Relaxed surfaces of CuNiC4N4 (Cmcm)

Miller indices refer to the conventional cell with roughly a = 9.8 Å, b = 9.8 Å, c = 6.3 Å. A slab's termination, or an adsorbate's site, needn't be the most stable one. Unless it was free, the lattice is the bulk crystal's, which may come from another functional.

A (001) slab (32 C, 8 Cu, 32 N and 8 Ni atoms), relaxed in r2SCAN+rVV10:
80
Lattice="6.9566 0 0 -0.0707 13.913 0 0 0 23.1121" pbc="T T F"
N 4.848 2.104 6.942
N 4.812 9.062 6.93
C 4.027 2.92 7.005
C 3.991 9.878 7
Cu 6.218 0.741 7.129
N 0.616 2.099 7.124
C 1.435 2.916 7.103
Ni 2.729 4.212 7.101
C 1.428 5.506 7.116
C 4.017 5.513 7.086
N 4.83 6.336 7.097
Cu 6.182 7.698 7.105
N 0.58 9.056 7.1
C 1.399 9.873 7.092
Ni 2.693 11.169 7.107
C 1.392 12.463 7.131
C 3.982 12.47 7.109
N 4.795 13.293 7.127
N 0.606 6.323 7.165
N 0.571 13.28 7.184
C 5.559 1.394 10.047
Ni 4.262 2.685 10.048
C 5.557 3.981 10.047
Cu 0.77 6.16 10.042
N 6.346 7.532 10.028
C 2.937 8.341 10.04
C 5.523 8.351 10.028
Ni 4.227 9.642 10.039
N 2.158 0.563 10.09
N 6.381 0.576 10.054
C 2.972 1.384 10.067
C 2.966 3.975 10.053
N 2.144 4.792 10.071
N 6.375 4.799 10.056
N 2.123 7.519 10.051
C 2.931 10.932 10.057
C 5.522 10.938 10.061
N 2.11 11.749 10.085
N 6.34 11.755 10.086
Cu 0.734 13.116 10.075
N 4.777 2.164 13.041
C 3.949 5.572 13.046
N 4.764 6.393 13.022
Cu 6.116 7.753 13.037
N 0.511 9.114 13.026
N 4.741 9.12 13.027
Cu 6.152 0.797 13.071
N 0.547 2.158 13.056
C 1.364 2.975 13.065
C 3.955 2.982 13.059
Ni 2.66 4.271 13.065
C 1.363 5.563 13.065
N 0.54 6.381 13.059
C 1.329 9.932 13.052
C 3.919 9.938 13.055
Ni 2.624 11.228 13.073
C 1.327 12.519 13.084
C 3.914 12.529 13.072
N 0.505 13.337 13.084
N 4.728 13.35 13.061
N 6.315 0.633 15.947
N 6.28 7.589 15.929
N 2.091 0.62 16.016
C 2.904 1.443 16.026
C 5.494 1.45 15.996
Ni 4.192 2.745 16.011
C 5.486 4.04 16.009
N 6.306 4.857 15.988
Cu 0.703 6.216 15.983
N 2.056 7.576 15.985
C 2.869 8.399 16.004
C 5.458 8.406 15.981
Ni 4.157 9.701 16.005
C 5.451 10.996 16.02
N 6.27 11.813 16.012
Cu 0.668 13.172 16.007
C 2.894 4.037 16.107
C 2.859 10.992 16.112
N 2.073 4.852 16.17
N 2.039 11.808 16.182

A (001) slab with CO added as an adsorbate (33 C, 8 Cu, 32 N, 8 Ni and 1 O atoms), relaxed in r2SCAN+rVV10 with the first 40 atoms held:
82
Lattice="6.9566 0 0 -0.0707 13.913 0 0 0 23.1121" pbc="T T F"
N 4.848 2.104 5.692
N 4.812 9.062 5.68
C 3.991 9.878 5.75
C 4.027 2.92 5.755
C 4.017 5.513 5.836
N 4.83 6.336 5.847
N 0.58 9.056 5.85
C 1.399 9.873 5.842
Cu 6.218 0.741 5.879
N 0.616 2.099 5.874
C 1.435 2.916 5.853
Ni 2.729 4.212 5.851
C 1.428 5.506 5.866
N 0.606 6.323 5.915
Cu 6.182 7.698 5.855
Ni 2.693 11.169 5.857
C 1.392 12.463 5.881
C 3.982 12.47 5.859
N 0.571 13.28 5.934
N 4.795 13.293 5.877
N 2.158 0.563 8.84
N 6.381 0.576 8.804
C 2.972 1.384 8.817
C 5.559 1.394 8.797
Ni 4.262 2.685 8.798
C 2.966 3.975 8.803
C 5.557 3.981 8.797
N 2.144 4.792 8.821
N 6.375 4.799 8.806
Cu 0.77 6.16 8.792
N 2.123 7.519 8.801
N 6.346 7.532 8.778
C 2.937 8.341 8.79
C 5.523 8.351 8.778
Ni 4.227 9.642 8.789
C 2.931 10.932 8.807
C 5.522 10.938 8.811
N 2.11 11.749 8.835
N 6.34 11.755 8.836
Cu 0.734 13.116 8.825
N 0.538 2.184 11.833
N 4.766 2.201 11.817
C 1.355 3.003 11.829
C 3.943 3.016 11.821
Ni 2.644 4.303 11.811
C 1.345 5.59 11.812
C 3.933 5.604 11.796
N 0.521 6.408 11.816
N 4.746 6.427 11.776
Cu 6.1 7.783 11.782
N 0.498 9.141 11.761
N 4.728 9.155 11.773
C 1.314 9.96 11.777
C 3.905 9.972 11.785
Ni 2.607 11.259 11.792
C 1.308 12.548 11.822
C 3.895 12.563 11.807
N 4.708 13.386 11.817
Cu 6.132 0.834 11.854
N 0.484 13.365 11.853
N 6.29 0.685 14.648
Cu 0.693 6.214 14.686
N 2.051 7.583 14.697
N 6.265 7.597 14.663
C 2.857 8.413 14.721
C 5.45 8.421 14.712
Ni 4.147 9.722 14.725
C 5.441 11.026 14.736
N 6.253 11.852 14.72
Cu 0.657 13.215 14.693
N 2.084 0.67 14.767
N 6.285 4.851 14.758
C 2.847 11.02 14.823
C 2.901 1.47 14.948
C 5.478 1.479 14.895
C 5.475 4.044 14.941
N 2.07 4.847 14.892
N 2.032 11.843 14.884
C 2.893 4.041 15.027
Ni 4.196 2.75 15.292
C 4.241 2.7 17.235
O 4.258 2.659 18.365

A (001) slab with CO added as an adsorbate (33 C, 8 Cu, 32 N, 8 Ni and 1 O atoms), relaxed in r2SCAN+rVV10 with the first 40 atoms held:
82
Lattice="6.9566 0 0 -0.0707 13.913 0 0 0 23.1121" pbc="T T F"
N 4.848 2.104 5.692
N 4.812 9.062 5.68
C 3.991 9.878 5.75
C 4.027 2.92 5.755
C 4.017 5.513 5.836
N 4.83 6.336 5.847
N 0.58 9.056 5.85
C 1.399 9.873 5.842
Cu 6.218 0.741 5.879
N 0.616 2.099 5.874
C 1.435 2.916 5.853
Ni 2.729 4.212 5.851
C 1.428 5.506 5.866
N 0.606 6.323 5.915
Cu 6.182 7.698 5.855
Ni 2.693 11.169 5.857
C 1.392 12.463 5.881
C 3.982 12.47 5.859
N 0.571 13.28 5.934
N 4.795 13.293 5.877
N 2.158 0.563 8.84
N 6.381 0.576 8.804
C 2.972 1.384 8.817
C 5.559 1.394 8.797
Ni 4.262 2.685 8.798
C 2.966 3.975 8.803
C 5.557 3.981 8.797
N 2.144 4.792 8.821
N 6.375 4.799 8.806
Cu 0.77 6.16 8.792
N 2.123 7.519 8.801
N 6.346 7.532 8.778
C 2.937 8.341 8.79
C 5.523 8.351 8.778
Ni 4.227 9.642 8.789
C 2.931 10.932 8.807
C 5.522 10.938 8.811
N 2.11 11.749 8.835
N 6.34 11.755 8.836
Cu 0.734 13.116 8.825
Cu 6.166 0.813 11.804
N 0.56 2.173 11.794
N 4.791 2.181 11.79
C 1.377 2.992 11.814
C 3.968 2.999 11.816
Ni 2.672 4.287 11.827
C 1.374 5.578 11.813
C 3.961 5.589 11.817
N 0.552 6.396 11.784
N 4.776 6.41 11.8
Cu 6.132 7.766 11.799
N 0.527 9.129 11.797
N 4.757 9.136 11.78
C 1.345 9.946 11.812
C 3.935 9.953 11.805
Ni 2.639 11.243 11.819
C 1.342 12.534 11.829
C 3.928 12.545 11.808
N 0.518 13.352 11.829
N 4.742 13.367 11.792
N 2.111 0.636 14.739
N 6.337 0.65 14.699
C 2.925 1.458 14.749
C 5.514 1.465 14.738
Ni 4.213 2.758 14.744
N 6.294 7.614 14.699
C 5.474 8.433 14.728
Ni 4.175 9.728 14.734
C 5.471 11.02 14.744
N 6.293 11.834 14.738
Cu 0.689 13.191 14.743
C 5.505 4.053 14.779
N 6.321 4.872 14.798
N 2.079 7.602 14.778
C 2.89 8.427 14.764
C 2.918 4.049 14.854
N 2.1 4.866 14.936
Cu 0.717 6.24 14.872
C 2.878 11.017 14.851
N 2.057 11.83 14.937
C 0.908 6.389 17.378
O 1.509 6.474 18.325

A (001) slab (32 C, 8 Cu, 32 N and 8 Ni atoms), relaxed in r2SCAN+rVV10 with the first 40 atoms held:
80
Lattice="6.9566 0 0 -0.0707 13.913 0 0 0 23.1121" pbc="T T F"
N 4.848 2.104 5.692
N 4.812 9.062 5.68
C 3.991 9.878 5.75
C 4.027 2.92 5.755
C 4.017 5.513 5.836
N 4.83 6.336 5.847
N 0.58 9.056 5.85
C 1.399 9.873 5.842
Cu 6.218 0.741 5.879
N 0.616 2.099 5.874
C 1.435 2.916 5.853
Ni 2.729 4.212 5.851
C 1.428 5.506 5.866
N 0.606 6.323 5.915
Cu 6.182 7.698 5.855
Ni 2.693 11.169 5.857
C 1.392 12.463 5.881
C 3.982 12.47 5.859
N 0.571 13.28 5.934
N 4.795 13.293 5.877
N 2.158 0.563 8.84
N 6.381 0.576 8.804
C 2.972 1.384 8.817
C 5.559 1.394 8.797
Ni 4.262 2.685 8.798
C 2.966 3.975 8.803
C 5.557 3.981 8.797
N 2.144 4.792 8.821
N 6.375 4.799 8.806
Cu 0.77 6.16 8.792
N 2.123 7.519 8.801
N 6.346 7.532 8.778
C 2.937 8.341 8.79
C 5.523 8.351 8.778
Ni 4.227 9.642 8.789
C 2.931 10.932 8.807
C 5.522 10.938 8.811
N 2.11 11.749 8.835
N 6.34 11.755 8.836
Cu 0.734 13.116 8.825
Cu 6.078 0.842 11.818
N 0.471 2.205 11.793
N 4.701 2.209 11.786
C 1.289 3.022 11.81
C 3.879 3.027 11.807
Ni 2.585 4.318 11.816
C 1.288 5.609 11.828
C 3.875 5.618 11.805
N 0.466 6.428 11.841
N 4.689 6.44 11.788
Cu 6.042 7.799 11.808
N 0.436 9.161 11.792
N 4.666 9.167 11.776
C 1.254 9.978 11.814
C 3.844 9.984 11.808
Ni 2.549 11.274 11.828
C 1.253 12.566 11.845
C 3.841 12.574 11.819
N 4.655 13.395 11.798
N 0.432 13.385 11.861
N 6.207 0.704 14.711
C 5.387 1.523 14.75
N 6.172 7.661 14.689
C 5.352 8.479 14.743
N 1.984 0.7 14.788
C 2.798 1.522 14.78
Ni 4.088 2.82 14.76
C 5.384 4.113 14.765
N 6.204 4.929 14.764
Cu 0.599 6.291 14.75
N 1.948 7.655 14.758
C 2.763 8.476 14.772
Ni 4.053 9.776 14.768
C 5.349 11.069 14.783
N 6.17 11.885 14.782
Cu 0.564 13.249 14.77
C 2.792 4.114 14.86
N 1.973 4.93 14.936
C 2.757 11.069 14.87
N 1.938 11.886 14.935

A (001) slab (32 C, 8 Cu, 32 N and 8 Ni atoms), relaxed in HSE06+D4 with the first 40 atoms held:
80
Lattice="6.9566 0 0 -0.0707 13.913 0 0 0 23.1121" pbc="T T F"
N 4.848 2.104 5.692
N 4.812 9.062 5.68
C 3.991 9.878 5.75
C 4.027 2.92 5.755
C 4.017 5.513 5.836
N 4.83 6.336 5.847
N 0.58 9.056 5.85
C 1.399 9.873 5.842
Cu 6.218 0.741 5.879
N 0.616 2.099 5.874
C 1.435 2.916 5.853
Ni 2.729 4.212 5.851
C 1.428 5.506 5.866
N 0.606 6.323 5.915
Cu 6.182 7.698 5.855
Ni 2.693 11.169 5.857
C 1.392 12.463 5.881
C 3.982 12.47 5.859
N 0.571 13.28 5.934
N 4.795 13.293 5.877
N 2.158 0.563 8.84
N 6.381 0.576 8.804
C 2.972 1.384 8.817
C 5.559 1.394 8.797
Ni 4.262 2.685 8.798
C 2.966 3.975 8.803
C 5.557 3.981 8.797
N 2.144 4.792 8.821
N 6.375 4.799 8.806
Cu 0.77 6.16 8.792
N 2.123 7.519 8.801
N 6.346 7.532 8.778
C 2.937 8.341 8.79
C 5.523 8.351 8.778
Ni 4.227 9.642 8.789
C 2.931 10.932 8.807
C 5.522 10.938 8.811
N 2.11 11.749 8.835
N 6.34 11.755 8.836
Cu 0.734 13.116 8.825
Cu 6.083 0.868 11.908
N 0.481 2.228 11.894
N 4.707 2.237 11.89
C 1.293 3.042 11.898
C 3.891 3.049 11.896
Ni 2.59 4.343 11.894
C 1.289 5.638 11.897
C 3.885 5.646 11.886
N 0.472 6.451 11.897
N 4.695 6.462 11.873
Cu 6.047 7.825 11.888
N 0.446 9.185 11.878
N 4.671 9.193 11.88
C 1.258 9.998 11.893
C 3.855 10.005 11.893
Ni 2.555 11.3 11.902
C 1.254 12.594 11.913
C 3.85 12.603 11.905
N 0.437 13.407 11.916
N 4.66 13.418 11.898
N 6.342 0.609 14.888
C 5.526 1.42 14.943
N 6.331 4.832 14.942
Cu 0.73 6.192 14.932
N 2.083 7.555 14.939
N 6.307 7.565 14.872
C 5.491 8.377 14.93
Cu 0.695 13.148 14.95
N 2.118 0.598 14.961
C 2.927 1.415 14.982
Ni 4.222 2.718 14.985
C 5.518 4.019 14.97
C 2.892 8.371 14.965
Ni 4.187 9.674 14.98
C 5.483 10.976 14.977
N 6.295 11.789 14.958
C 2.918 4.015 15.062
N 2.102 4.827 15.094
C 2.883 10.971 15.065
N 2.067 11.782 15.104

A (001) slab with CO added as an adsorbate (33 C, 8 Cu, 32 N, 8 Ni and 1 O atoms, net moment 2 μB), relaxed in HSE06+D4 with the first 40 atoms held:
82
Lattice="6.9566 0 0 -0.0707 13.913 0 0 0 23.1121" pbc="T T F"
N 4.848 2.104 5.692
N 4.812 9.062 5.68
C 3.991 9.878 5.75
C 4.027 2.92 5.755
C 4.017 5.513 5.836
N 4.83 6.336 5.847
N 0.58 9.056 5.85
C 1.399 9.873 5.842
Cu 6.218 0.741 5.879
N 0.616 2.099 5.874
C 1.435 2.916 5.853
Ni 2.729 4.212 5.851
C 1.428 5.506 5.866
N 0.606 6.323 5.915
Cu 6.182 7.698 5.855
Ni 2.693 11.169 5.857
C 1.392 12.463 5.881
C 3.982 12.47 5.859
N 0.571 13.28 5.934
N 4.795 13.293 5.877
N 2.158 0.563 8.84
N 6.381 0.576 8.804
C 2.972 1.384 8.817
C 5.559 1.394 8.797
Ni 4.262 2.685 8.798
C 2.966 3.975 8.803
C 5.557 3.981 8.797
N 2.144 4.792 8.821
N 6.375 4.799 8.806
Cu 0.77 6.16 8.792
N 2.123 7.519 8.801
N 6.346 7.532 8.778
C 2.937 8.341 8.79
C 5.523 8.351 8.778
Ni 4.227 9.642 8.789
C 2.931 10.932 8.807
C 5.522 10.938 8.811
N 2.11 11.749 8.835
N 6.34 11.755 8.836
Cu 0.734 13.116 8.825
Cu 6.099 0.876 11.897
N 0.498 2.236 11.886
N 4.723 2.246 11.895
C 1.309 3.05 11.893
C 3.907 3.057 11.899
Ni 2.605 4.351 11.897
C 1.304 5.646 11.89
C 3.899 5.655 11.894
N 0.487 6.457 11.874
N 4.709 6.47 11.888
Cu 6.065 7.83 11.89
N 0.464 9.192 11.884
N 4.689 9.201 11.883
C 1.275 10.005 11.889
C 3.872 10.013 11.887
Ni 2.571 11.307 11.89
C 1.27 12.601 11.903
C 3.866 12.611 11.889
N 0.453 13.414 11.907
N 4.675 13.426 11.885
N 2.149 0.607 14.93
N 6.374 0.617 14.884
C 5.558 1.428 14.935
N 6.334 7.579 14.892
C 5.52 8.392 14.926
C 5.514 10.989 14.95
N 6.328 11.8 14.931
Cu 0.727 13.159 14.921
C 2.96 1.422 14.953
Ni 4.254 2.723 14.971
C 5.548 4.024 14.988
N 6.357 4.84 14.991
Cu 0.758 6.205 15.021
N 2.118 7.57 14.958
C 2.926 8.387 14.961
Ni 4.217 9.69 14.956
C 2.915 10.985 15.039
C 2.952 4.019 15.051
N 2.138 4.832 15.087
N 2.098 11.795 15.074
C 0.86 6.366 17.724
O 1.11 6.461 18.812
